Relaxed structures from a DFT study of Nd in place of Li at the 180° domain wall on (11-20) in R3c LiNbO3

They can include metastable forms and reference structures, such as a clean host or a free molecule. Learned potentials proposed many of the starting structures, and made any amorphous part.

The defect with the wall at one place (Li43Nb44NdO132, charge +2), relaxed in r2SCAN+rVV10:
220
Lattice="9.2254 2.9541 0 -9.2254 5.9081 0 4.6119 1.4767 28.1051" pbc="T T T"
O -1.557 2.231 0.317
O -6.175 5.204 0.319
O 3.068 4.889 0.363
O -1.545 7.836 0.362
O 3.154 2.037 0.645
O -1.453 4.98 0.643
Nb -2.814 3.523 1.345
Nb 4.107 3.517 1.277
Li 7.056 3.56 1.324
Nb -7.413 6.452 1.325
Li -4.425 6.523 1.347
Nb -0.512 6.47 1.286
Li 2.456 6.524 1.328
Li 0.207 3.569 1.357
O 5.479 4.979 1.975
O 0.859 7.926 1.972
O 5.465 2.265 2.216
O 0.856 5.222 2.216
O 0.88 1.923 2.274
O -3.736 4.889 2.275
O -1.418 3.391 2.833
O -6.033 6.345 2.841
O 3.187 3.744 2.939
O -1.432 6.689 2.941
O 7.791 3.496 3.167
O 3.182 6.456 3.172
Nb -0.518 2.023 3.825
Li 2.486 2.071 3.82
Nb -5.141 4.985 3.844
Li -2.126 5.023 3.834
Li 4.762 4.987 3.849
Li 0.152 7.938 3.847
Nb 1.784 4.982 3.854
Nb -2.836 7.94 3.854
O 0.88 3.483 4.509
O -3.735 6.439 4.513
O 0.878 0.765 4.734
O -3.731 3.726 4.732
O 5.514 3.398 4.829
O 0.904 6.351 4.83
O 3.21 4.871 5.389
O -1.404 7.828 5.385
O -1.422 2.249 5.478
O -6.039 5.198 5.49
O 3.184 2.005 5.706
O -1.426 4.962 5.705
Nb -2.824 3.497 6.374
Li 0.18 3.543 6.383
Nb 4.09 3.501 6.365
Li 7.072 3.508 6.369
Nb -7.446 6.457 6.377
Li -4.423 6.502 6.392
Nb -0.524 6.463 6.357
Li 2.461 6.459 6.369
O 5.489 4.974 7.045
O 0.875 7.929 7.049
O 5.493 2.264 7.279
O 0.88 5.213 7.276
O 0.889 1.913 7.379
O -3.721 4.863 7.381
O -1.425 3.403 7.945
O -6.039 6.36 7.946
O 3.164 3.742 8.004
O -1.451 6.694 7.997
O 7.787 3.498 8.242
O 3.175 6.449 8.245
Nb -0.498 2.033 8.88
Li 2.504 2.092 8.867
Nb -5.11 4.991 8.872
Li -2.104 5.044 8.861
Nb 1.8 4.991 8.93
Li 4.757 5.038 8.885
Nb -2.802 7.94 8.942
Li 0.145 7.995 8.893
O 0.855 3.506 9.57
O -3.759 6.456 9.574
O 0.768 6.366 9.847
O 5.381 3.407 9.855
O 9.98 3.714 9.897
O 5.364 6.663 9.9
O 3.079 4.833 10.503
O 7.703 5.149 10.539
O -1.529 7.789 10.49
O 3.092 8.107 10.535
O 2.987 2.095 10.815
O -1.627 5.049 10.816
Nb -2.593 3.548 11.387
Nb -7.198 6.502 11.395
Li 1.36 3.539 11.491
Li 8.292 3.501 11.48
Nb 4.331 3.596 11.457
Li -3.265 6.488 11.504
Nb -0.269 6.534 11.468
Li 3.673 6.463 11.478
O 5.268 5.075 12.144
O 0.652 8.033 12.14
O 0.683 1.903 12.381
O -3.929 4.835 12.395
O 0.646 5.159 12.432
O 5.238 2.218 12.463
O 2.942 3.694 13.017
O -1.676 6.661 13.002
O -1.698 3.35 13.128
O -6.295 6.29 13.117
O 2.961 6.543 13.348
O 7.574 3.608 13.361
Li -0.998 5.017 13.931
Li 3.642 2.072 13.955
Nb 2.053 5.045 13.991
Li 5.956 5.092 13.987
Nb 8.946 5.124 13.954
Nb -2.584 8.016 13.966
Li 1.327 8.03 13.991
Nb 4.33 8.047 13.972
O 0.607 3.644 14.7
O -4.015 6.585 14.674
O 0.601 6.316 14.837
O 5.258 3.426 14.933
O 9.853 3.785 14.982
O 5.203 6.674 15.042
O 7.523 5.204 15.628
O 2.921 8.146 15.578
O 2.909 4.865 15.678
O -1.761 7.777 15.651
O 2.946 2.185 15.874
O -1.746 5.097 15.899
Nb 11.248 3.618 16.44
Nb -0.353 6.429 16.431
Li 8.237 3.53 16.511
Nb 4.352 3.592 16.55
Nb 6.548 6.493 16.525
Li -3.341 6.561 16.544
Li 1.35 3.626 16.579
Li 3.537 6.547 16.594
O 0.542 8.078 16.947
O 5.201 5.123 17.293
O 5.165 7.854 17.515
O 5.234 2.267 17.564
O 9.83 4.848 17.56
O 0.616 5.295 17.573
O 2.91 3.695 18.154
O 7.473 6.419 18.248
O -1.591 6.759 18.197
O 2.785 9.279 18.2
O 7.65 3.575 18.512
O 2.796 6.611 18.547
Li 3.562 2.083 19.146
Nb 8.819 5.232 19.097
Nb 4.285 8.04 19.147
Nb 6.6 2.118 19.172
Nb 2.052 4.97 19.208
Li -1.043 5.145 19.235
Li 5.826 5.141 19.232
Nd 0.801 8.046 19.161
O 0.618 3.666 19.819
O -4.04 6.619 19.808
O 5.256 3.42 20.083
O 0.556 6.118 20.224
O 5.119 6.735 20.177
O 9.732 4.003 20.33
O 7.419 5.277 20.695
O -1.567 7.847 20.729
O 2.778 8.259 20.701
O 2.963 4.883 20.82
O 2.927 2.196 21.075
O -1.788 5.15 21.108
Li 8.217 3.684 21.716
Li 3.571 6.613 21.733
Li 1.307 3.601 21.774
Nb 4.367 3.581 21.762
Nb 11.241 3.703 21.838
Li -3.362 6.491 21.762
Nb 6.596 6.564 21.795
Nb -0.358 6.484 21.927
O 0.622 8.033 22.349
O 5.229 5.106 22.431
O 5.246 2.228 22.704
O 9.855 4.899 22.726
O 5.157 7.813 22.651
O 0.586 5.137 22.798
O 2.932 3.733 23.294
O -1.733 6.663 23.32
O 7.537 6.353 23.4
O 2.932 9.334 23.432
O 7.549 3.624 23.62
O 2.898 6.588 23.637
Li 3.657 2.146 24.325
Li 5.915 5.048 24.339
Nb 2.056 5.066 24.324
Li 1.328 7.972 24.332
Nb 6.618 2.182 24.356
Li -0.961 5.054 24.363
Nb 8.934 5.075 24.386
Nb 4.333 8.018 24.352
O 0.642 3.606 25.013
O -3.968 6.554 24.972
O 5.236 3.347 25.189
O 0.625 6.309 25.21
O 9.845 3.7 25.319
O 5.24 6.661 25.308
O 2.99 4.835 25.934
O 7.533 5.166 25.87
O -1.631 7.795 25.922
O 2.932 8.121 25.867
O 12.187 5.074 26.175
O 7.569 8.033 26.189
Li 8.253 3.529 26.827
Li -3.228 6.472 26.837
Li 3.627 6.488 26.816
Li 1.369 3.522 26.857
Nb 4.313 3.555 26.939
Nb -0.265 6.511 26.898
Nb 6.621 6.559 26.867
Nb 2.02 9.502 26.852
O 5.286 5.05 27.507
O 0.672 8.012 27.513
O 5.39 2.201 27.78
O 10.003 4.843 27.829
O 0.779 5.16 27.792
O 5.382 7.792 27.821

The defect with the wall at one place (Li43Nb44NdO132, charge +2), relaxed in r2SCAN+rVV10:
220
Lattice="9.2254 2.9541 0 -9.2254 5.9081 0 4.6119 1.4767 28.1051" pbc="T T T"
O -1.581 2.286 0.287
O 3.021 4.923 0.322
O -6.198 5.237 0.274
O -1.592 7.874 0.318
O 3.126 2.07 0.6
O -1.489 5.023 0.598
Nb -2.831 3.521 1.241
Nb 4.091 3.57 1.17
Nb -0.529 6.523 1.179
Nb 1.767 0.583 1.251
Li 0.14 3.578 1.273
Li 7.05 3.609 1.262
Li -4.461 6.537 1.287
Li 2.432 6.571 1.262
O 5.456 4.997 1.928
O 0.847 7.947 1.924
O 0.853 1.959 2.217
O 5.429 2.283 2.178
O -3.74 4.9 2.247
O 0.816 5.215 2.164
O -1.443 3.425 2.801
O -6.051 6.365 2.785
O 3.197 3.767 2.911
O -1.432 6.735 2.9
O 7.764 3.528 3.132
O 3.15 6.464 3.144
Li 2.496 2.101 3.713
Nb 1.778 4.947 3.736
Nb -5.144 5.009 3.748
Li -2.144 5.046 3.739
Nb -0.554 2.072 3.773
Li 4.767 4.979 3.77
Nb -2.832 7.932 3.756
Li 0.168 7.949 3.774
O 0.891 3.473 4.483
O -3.712 6.44 4.457
O 0.897 0.801 4.621
O -3.76 3.691 4.717
O 5.522 3.398 4.825
O 0.871 6.286 4.765
O 3.201 4.868 5.41
O -5.966 5.249 5.435
O -1.422 7.832 5.36
O -1.411 2.253 5.461
O 3.244 2.02 5.681
O -1.448 4.932 5.656
Nb 1.851 0.687 6.214
Nb -0.524 6.452 6.223
Nb -2.854 3.524 6.333
Nb 4.175 3.578 6.308
Li -4.386 6.462 6.327
Li 2.486 6.541 6.293
Li 0.147 3.487 6.362
Li 7.185 3.524 6.376
O 0.957 7.901 6.73
O 5.522 4.948 7.076
O 5.559 2.218 7.298
O -3.735 4.85 7.348
O 0.894 5.223 7.343
O 0.882 1.821 7.358
O -1.412 3.421 7.937
O 3.251 3.652 8.031
O -6.136 6.266 7.981
O -1.287 6.701 7.982
O 7.928 3.459 8.331
O 3.072 6.497 8.296
Nb 1.904 4.838 8.88
Li -2.06 5.032 8.93
Nb -2.788 7.939 8.93
Nd 0.698 7.933 8.945
Li 2.539 1.971 9.018
Nb -0.553 2.146 8.991
Li 4.9 4.93 9.015
Nb -5.102 4.998 8.955
O 0.881 3.45 9.602
O -3.688 6.406 9.592
O 5.468 6.651 9.867
O 0.942 0.999 10.009
O 5.605 3.336 9.961
O 0.992 6.067 10.112
O 3.304 4.794 10.478
O -1.279 7.718 10.484
O 3.066 8.132 10.513
O 7.761 5.189 10.604
O 3.286 1.966 10.893
O -1.429 4.921 10.86
Li 7.152 3.457 11.517
Li 2.509 6.386 11.498
Li -4.364 6.534 11.545
Nb 6.357 6.489 11.546
Li 0.187 3.514 11.558
Nb 4.127 3.507 11.578
Nb -0.516 6.368 11.622
Nb 11.082 3.586 11.711
O 0.876 7.946 12.133
O 5.495 4.965 12.215
O 5.567 2.258 12.434
O -3.748 4.888 12.489
O 0.869 5.171 12.51
O 0.913 1.98 12.583
O -1.433 3.383 13.078
O -5.995 6.361 13.105
O 3.187 3.717 13.184
O -1.434 6.645 13.216
O 7.825 3.482 13.421
O 3.174 6.447 13.403
Li 2.459 2.062 14.148
Nb 6.39 2.052 14.135
Li -2.16 4.971 14.108
Li 4.809 5.021 14.123
Nb 8.667 5.004 14.108
Nb 4.105 7.889 14.139
Li 0.17 8.006 14.116
Nb 1.789 4.995 14.169
O 0.857 3.511 14.797
O -3.759 6.469 14.756
O 10.098 3.762 14.994
O 5.488 6.723 14.974
O 5.484 3.409 15.092
O 0.879 6.37 15.102
O 3.191 4.904 15.654
O 7.734 5.235 15.72
O -1.434 7.857 15.651
O 3.129 8.183 15.707
O 3.155 2.037 15.972
O -1.463 4.996 15.958
Li 0.128 3.595 16.639
Li 7.095 3.582 16.601
Nb -0.521 6.476 16.634
Li 2.47 6.541 16.611
Li -4.498 6.553 16.621
Nb 4.103 3.512 16.65
Nb 10.989 3.559 16.682
Nb 6.41 6.515 16.722
O 5.437 5.021 17.291
O 0.825 7.967 17.297
O 5.342 2.279 17.604
O 9.945 4.911 17.576
O 0.722 5.228 17.612
O 5.334 7.87 17.564
O 7.669 6.362 18.207
O 3.061 9.299 18.208
O 3.044 3.706 18.252
O -1.568 6.666 18.25
O 7.565 3.614 18.533
O 2.958 6.558 18.534
Li 3.655 2.07 19.217
Nb 6.624 2.124 19.174
Li -0.944 5.034 19.214
Li 5.906 5.026 19.245
Nb 2.004 5.077 19.165
Nb 8.926 5.073 19.232
Li 1.312 7.98 19.235
Nb 4.299 8.05 19.214
O 0.633 3.616 19.864
O -3.973 6.577 19.86
O 5.256 3.373 20.105
O 0.647 6.33 20.104
O 9.847 3.706 20.164
O 5.232 6.671 20.163
O 7.53 5.204 20.723
O 2.92 8.158 20.73
O 2.925 4.851 20.828
O -1.681 7.813 20.829
O 2.929 2.139 21.061
O -1.679 5.099 21.056
Li 1.35 3.607 21.737
Nb 4.328 3.612 21.742
Li 8.238 3.572 21.723
Nb 11.252 3.61 21.732
Li 3.626 6.524 21.709
Li -3.266 6.564 21.735
Nb -0.278 6.562 21.742
Nb 6.63 6.571 21.714
O 5.231 5.112 22.397
O 0.621 8.063 22.402
O 9.842 4.869 22.622
O 5.233 7.83 22.622
O 5.207 2.244 22.719
O 0.597 5.197 22.717
O 2.902 3.724 23.278
O -1.709 6.675 23.274
O 7.534 6.346 23.367
O 2.924 9.305 23.379
O 7.537 3.633 23.594
O 2.927 6.59 23.595
Nb 6.635 2.131 24.246
Li 3.651 2.135 24.257
Li -0.961 5.086 24.258
Nb 2.021 5.092 24.253
Li 5.931 5.052 24.272
Nb 8.935 5.098 24.263
Li 1.309 8.001 24.28
Nb 4.331 8.046 24.265
O 0.622 3.621 24.934
O -3.989 6.574 24.937
O 5.231 3.382 25.164
O 0.619 6.332 25.168
O 9.833 3.732 25.27
O 5.222 6.682 25.267
O 7.536 5.192 25.833
O 2.925 8.144 25.834
O 2.946 4.853 25.893
O -1.664 7.809 25.886
O 12.162 5.101 26.134
O 7.55 8.052 26.13
Li 8.214 3.551 26.749
Li 1.354 3.557 26.774
Nb 4.311 3.604 26.818
Nb 11.222 3.603 26.761
Li -3.259 6.509 26.781
Li 3.607 6.503 26.756
Nb -0.312 6.563 26.83
Nb 6.608 6.563 26.768
O 5.256 5.09 27.458
O 0.644 8.047 27.462
O 5.343 2.23 27.736
O 0.73 5.188 27.744
O 9.973 4.886 27.789
O 5.356 7.835 27.785

The defect with the wall at one place (Li43Nb44NdO132, charge +2), relaxed in r2SCAN+rVV10:
220
Lattice="9.2254 2.9541 0 -9.2254 5.9081 0 4.6119 1.4767 28.1051" pbc="T T T"
O -1.584 2.272 0.302
O 3.032 4.911 0.343
O -6.196 5.223 0.303
O -1.579 7.863 0.344
O 3.125 2.056 0.62
O -1.487 5.01 0.622
Nb 4.081 3.55 1.221
Nb -0.525 6.501 1.218
Nb -2.833 3.515 1.278
Li 0.169 3.582 1.308
Li 7.034 3.594 1.28
Nb -7.44 6.466 1.28
Li -4.444 6.532 1.312
Li 2.427 6.543 1.287
O 5.454 4.99 1.951
O 0.842 7.945 1.954
O 5.429 2.275 2.197
O 0.819 5.231 2.199
O 0.855 1.943 2.257
O -3.756 4.895 2.259
O -1.446 3.415 2.819
O -6.056 6.368 2.819
O 3.171 3.767 2.919
O -1.442 6.725 2.921
O 7.759 3.523 3.143
O 3.152 6.473 3.149
Nb -0.537 2.053 3.767
Li 2.475 2.095 3.777
Nb -5.153 5.006 3.783
Li -2.141 5.049 3.78
Nb 1.768 4.982 3.804
Li 4.746 4.987 3.806
Nb -2.842 7.932 3.793
Li 0.135 7.934 3.805
O 0.871 3.487 4.484
O -3.741 6.446 4.487
O 0.85 0.76 4.702
O -3.758 3.726 4.718
O 5.507 3.401 4.816
O 0.895 6.355 4.817
O 3.198 4.88 5.376
O -1.416 7.84 5.375
O -1.426 2.266 5.462
O -6.042 5.225 5.462
O 3.167 2.017 5.685
O -1.439 4.976 5.681
Nb -2.82 3.484 6.317
Li 0.173 3.545 6.335
Nb 4.1 3.513 6.302
Li 7.072 3.518 6.339
Nb -7.463 6.461 6.315
Li -4.429 6.504 6.337
Nb -0.527 6.479 6.311
Li 2.46 6.482 6.323
O 5.492 4.978 7.027
O 0.875 7.934 7.027
O 0.871 1.929 7.337
O 5.484 2.261 7.265
O 0.882 5.199 7.253
O -3.721 4.864 7.365
O -1.43 3.426 7.933
O -6.055 6.367 7.926
O 3.185 3.737 7.994
O -1.452 6.695 7.979
O 7.782 3.511 8.248
O 3.181 6.446 8.233
Nb -0.496 2.062 8.839
Li 2.475 2.086 8.827
Nb -5.106 5.014 8.798
Li -2.135 5.029 8.833
Nb 1.83 4.953 8.862
Li 4.764 5.022 8.852
Nb -2.791 7.92 8.9
Li 0.188 8.014 8.87
O 0.855 3.517 9.578
O -3.769 6.448 9.551
O 10.041 3.79 9.812
O 0.76 6.329 9.776
O 5.4 3.415 9.857
O 5.378 6.646 9.89
O 3.096 4.836 10.524
O 7.712 5.165 10.548
O -1.569 7.767 10.48
O 3.127 8.122 10.508
O 3.014 2.132 10.797
O -1.681 5.041 10.82
Nb -0.36 6.372 11.313
Nb -7.187 6.494 11.318
Nb 4.324 3.559 11.416
Nb 6.523 6.398 11.388
Li 1.366 3.542 11.512
Li 8.269 3.462 11.452
Li -3.338 6.473 11.484
Li 3.508 6.478 11.523
O 0.647 8.047 11.832
O 5.293 5.064 12.199
O -3.983 4.825 12.42
O 0.68 1.842 12.463
O 5.286 2.23 12.461
O 0.671 5.266 12.474
O 2.963 3.673 13.044
O -1.683 3.431 13.137
O -6.374 6.276 13.101
O -1.528 6.749 13.061
O 7.709 3.546 13.401
O 2.844 6.576 13.443
Li 3.589 2.04 14.02
Nb 8.852 5.221 13.972
Nb -2.609 8.017 14.031
Nd 0.834 8.028 14.046
Nb 4.321 8.019 14.031
Nb 2.076 4.945 14.095
Li -1.017 5.119 14.11
Li 5.873 5.13 14.13
O 0.664 3.636 14.721
O -3.996 6.588 14.695
O 5.303 3.401 14.977
O 0.592 6.098 15.119
O 5.141 6.707 15.08
O 9.761 3.974 15.233
O 7.453 5.256 15.584
O -1.554 7.809 15.608
O 2.809 8.233 15.6
O 2.983 4.861 15.717
O 2.962 2.179 15.96
O -1.762 5.131 15.997
Nb 4.388 3.573 16.645
Li 8.233 3.653 16.596
Li -3.34 6.49 16.634
Li 3.587 6.594 16.623
Li 1.321 3.599 16.661
Nb 11.259 3.688 16.706
Nb 6.616 6.544 16.67
Nb -0.343 6.477 16.803
O 0.627 8.023 17.238
O 5.24 5.097 17.32
O 5.178 7.816 17.538
O 5.255 2.222 17.599
O 9.878 4.906 17.617
O 0.592 5.132 17.695
O 2.949 3.728 18.197
O -1.719 6.659 18.223
O 7.533 6.342 18.29
O 2.92 9.322 18.321
O 7.546 3.62 18.519
O 2.9 6.586 18.532
Li 3.64 2.117 19.223
Nb 6.63 2.157 19.237
Nb 2.062 5.052 19.209
Li 5.939 5.067 19.219
Li 1.343 7.992 19.206
Nb 4.346 8.01 19.223
Li -0.972 5.028 19.258
Nb 8.955 5.066 19.259
O 0.623 3.62 19.904
O -3.992 6.574 19.86
O 5.22 3.375 20.085
O 0.611 6.338 20.1
O 9.83 3.699 20.198
O 5.225 6.665 20.187
O 2.941 4.87 20.849
O 7.516 5.19 20.764
O -1.679 7.828 20.838
O 2.918 8.142 20.761
O 2.918 2.142 21.082
O -1.699 5.101 21.092
Li 1.346 3.566 21.774
Nb 4.336 3.578 21.78
Li 8.27 3.577 21.765
Li -3.266 6.514 21.76
Nb -0.254 6.531 21.76
Li 3.646 6.534 21.753
Nb 6.648 6.546 21.766
Nb 2.044 9.488 21.752
O 5.238 5.087 22.416
O 0.626 8.048 22.422
O 5.227 2.223 22.719
O 9.839 4.851 22.652
O 0.614 5.176 22.727
O 5.222 7.801 22.651
O 2.919 3.716 23.29
O -1.699 6.675 23.29
O 7.545 6.347 23.405
O 2.933 9.3 23.402
O 7.536 3.628 23.624
O 2.925 6.578 23.621
Li 3.654 2.122 24.297
Li 5.934 5.028 24.312
Li -0.957 5.081 24.289
Nb 2.033 5.079 24.29
Nb 8.952 5.073 24.299
Nb -2.574 8.026 24.284
Li 1.317 7.989 24.309
Nb 4.332 8.031 24.303
O 0.639 3.607 24.957
O -3.976 6.563 24.955
O 5.229 3.358 25.186
O 0.622 6.313 25.186
O 9.839 3.711 25.296
O 5.226 6.667 25.295
O 2.962 4.846 25.912
O 7.543 5.181 25.859
O -1.65 7.8 25.914
O 2.93 8.134 25.857
O 12.166 5.089 26.158
O 7.553 8.045 26.155
Li 1.358 3.534 26.811
Li 8.231 3.544 26.786
Nb 11.229 3.599 26.806
Li -3.257 6.489 26.81
Li 3.62 6.497 26.786
Nb 6.618 6.551 26.8
Nb 4.319 3.584 26.857
Nb -0.297 6.54 26.857
O 5.266 5.073 27.486
O 0.653 8.024 27.488
O 5.352 2.217 27.765
O 9.976 4.862 27.811
O 0.736 5.17 27.763
O 5.362 7.819 27.811

The defect with the wall at one place (Li43Nb44NdO132, charge +2), relaxed in r2SCAN+rVV10:
220
Lattice="9.2254 2.9541 0 -9.2254 5.9081 0 4.6119 1.4767 28.1051" pbc="T T T"
O -1.577 2.266 0.296
O 3.034 4.911 0.345
O -6.189 5.218 0.296
O -1.578 7.864 0.346
O 3.127 2.055 0.618
O -1.485 5.009 0.619
Nb 4.082 3.548 1.224
Nb -0.528 6.501 1.222
Nb -2.831 3.52 1.289
Li 0.16 3.577 1.31
Li 7.038 3.595 1.283
Nb -7.443 6.474 1.29
Li -4.451 6.528 1.312
Li 2.429 6.548 1.286
O 5.457 4.986 1.948
O 0.846 7.941 1.949
O 0.855 1.941 2.249
O 5.425 2.273 2.198
O 0.813 5.228 2.199
O -3.755 4.893 2.251
O -1.442 3.413 2.812
O -6.054 6.368 2.811
O 3.17 3.771 2.923
O -1.443 6.726 2.924
O 7.754 3.519 3.146
O 3.146 6.471 3.149
Nb -0.548 2.05 3.789
Li 2.471 2.093 3.783
Nb -5.162 5.005 3.794
Li -2.142 5.046 3.782
Nb 1.76 4.986 3.8
Li 4.751 4.992 3.8
Nb -2.851 7.936 3.796
Li 0.141 7.944 3.799
O 0.868 3.491 4.482
O -3.745 6.447 4.486
O 0.851 0.765 4.697
O -3.761 3.724 4.706
O 5.492 3.397 4.824
O 0.882 6.354 4.823
O 3.182 4.897 5.39
O -1.431 7.854 5.388
O -1.431 2.277 5.454
O -6.047 5.23 5.452
O 3.164 2.031 5.692
O -1.447 4.988 5.689
Nb 1.742 0.584 6.336
Nb -2.856 3.529 6.335
Li 0.13 3.53 6.334
Nb 4.081 3.54 6.306
Li 7.069 3.563 6.338
Li -4.473 6.488 6.346
Nb -0.537 6.501 6.309
Li 2.459 6.52 6.329
O 5.5 4.973 7.023
O 0.883 7.928 7.028
O 0.867 1.939 7.329
O 5.481 2.248 7.278
O 0.866 5.178 7.255
O -3.727 4.875 7.356
O -1.425 3.416 7.92
O -6.042 6.369 7.903
O 3.215 3.738 8.023
O -1.42 6.696 8.008
O 7.788 3.509 8.25
O 3.17 6.449 8.248
Li 2.472 2.069 8.84
Li -2.162 5.013 8.849
Nb 1.789 4.952 8.844
Nb -0.547 2.07 8.882
Nb -5.167 5.025 8.862
Li 4.785 5.011 8.855
Nb -2.808 7.917 8.871
Li 0.203 7.991 8.902
O 0.882 3.494 9.595
O -3.724 6.437 9.56
O 10.124 3.797 9.759
O 5.454 6.66 9.833
O 5.513 3.401 9.924
O 0.858 6.298 9.857
O 3.193 4.888 10.523
O -1.441 7.818 10.473
O 3.208 8.221 10.532
O 7.772 5.227 10.567
O 3.21 2.046 10.786
O -1.494 4.948 10.768
Nb -0.487 6.426 11.335
Nb 1.856 0.714 11.383
Nb 4.202 3.587 11.389
Li -4.399 6.506 11.405
Nb 6.386 6.478 11.43
Li 2.471 6.568 11.407
Li 0.171 3.543 11.466
Li 7.224 3.527 11.454
O 0.894 7.944 11.821
O 5.496 4.972 12.187
O 5.439 2.225 12.442
O -3.901 4.849 12.429
O 0.723 1.831 12.476
O 0.762 5.252 12.472
O -1.523 3.466 13.067
O 3.137 3.65 13.091
O -6.261 6.291 13.091
O -1.357 6.761 13.094
O 7.741 3.525 13.423
O 2.862 6.568 13.455
Nb 2.054 4.899 14.015
Nb -2.665 7.985 14.014
Nb 4.273 7.994 14.043
Li 3.574 2.005 14.073
Li -0.948 5.114 14.125
Nb 8.761 5.188 14.075
Nd 0.794 7.994 14.052
Li 5.753 5.062 14.171
O 0.702 3.582 14.703
O -3.953 6.548 14.698
O 5.351 3.348 15.005
O 0.641 6.064 15.146
O 5.143 6.684 15.074
O 9.784 3.941 15.252
O 7.439 5.245 15.568
O -1.503 7.767 15.603
O 2.827 8.215 15.593
O 2.997 4.814 15.675
O 2.986 2.139 15.964
O -1.738 5.098 15.984
Li 1.337 3.619 16.645
Li 8.21 3.599 16.605
Li -3.328 6.512 16.647
Li 3.539 6.549 16.599
Nb 4.361 3.578 16.662
Nb 11.261 3.673 16.717
Nb 6.582 6.58 16.696
Nb -0.337 6.484 16.794
O 5.243 5.087 17.321
O 0.651 8.009 17.263
O 5.19 7.811 17.533
O 5.244 2.22 17.612
O 9.893 4.901 17.616
O 0.586 5.12 17.706
O 2.946 3.719 18.19
O -1.724 6.649 18.214
O 7.534 6.332 18.277
O 2.929 9.31 18.33
O 7.551 3.612 18.513
O 2.907 6.573 18.526
Li 3.648 2.112 19.222
Nb 6.63 2.15 19.233
Li 5.942 5.049 19.226
Nb 2.049 5.052 19.208
Li 1.341 7.983 19.217
Nb 4.336 8.003 19.243
Li -0.963 5.026 19.252
Nb 8.962 5.053 19.26
O 0.623 3.607 19.908
O -3.986 6.557 19.862
O 5.223 3.363 20.086
O 0.616 6.331 20.101
O 9.834 3.688 20.194
O 5.229 6.655 20.18
O 2.939 4.86 20.842
O 7.519 5.184 20.756
O -1.676 7.822 20.832
O 2.924 8.132 20.761
O 2.921 2.131 21.079
O -1.696 5.093 21.086
Li 1.348 3.562 21.779
Nb 4.334 3.571 21.784
Li 8.268 3.569 21.767
Li -3.26 6.509 21.766
Nb -0.256 6.524 21.766
Li 3.644 6.52 21.76
Nb 6.653 6.539 21.768
Nb 2.044 9.486 21.763
O 5.241 5.082 22.411
O 0.629 8.041 22.42
O 5.225 7.792 22.648
O 5.227 2.217 22.717
O 9.843 4.841 22.65
O 0.614 5.17 22.724
O 2.919 3.713 23.285
O -1.699 6.672 23.284
O 7.553 6.344 23.401
O 2.94 9.298 23.401
O 7.537 3.626 23.622
O 2.926 6.575 23.621
Li 3.659 2.123 24.301
Li 5.933 5.016 24.315
Li -0.954 5.082 24.294
Nb 2.033 5.078 24.297
Nb 8.954 5.066 24.305
Nb -2.573 8.025 24.29
Li 1.315 7.976 24.314
Nb 4.338 8.021 24.306
O 0.645 3.597 24.957
O -3.97 6.553 24.954
O 5.231 3.347 25.183
O 0.623 6.301 25.184
O 9.843 3.703 25.293
O 5.231 6.658 25.291
O 2.971 4.842 25.909
O 7.547 5.177 25.857
O -1.641 7.796 25.909
O 2.935 8.131 25.856
O 12.168 5.083 26.157
O 7.555 8.039 26.154
Li 1.364 3.527 26.816
Li 8.235 3.538 26.789
Li -3.25 6.482 26.814
Li 3.624 6.491 26.79
Nb 6.62 6.547 26.805
Nb 2.005 9.501 26.808
Nb 4.321 3.574 26.867
Nb -0.295 6.529 26.87
O 5.271 5.067 27.485
O 0.658 8.019 27.486
O 5.361 2.208 27.761
O 9.975 4.856 27.81
O 0.746 5.162 27.76
O 5.362 7.812 27.809
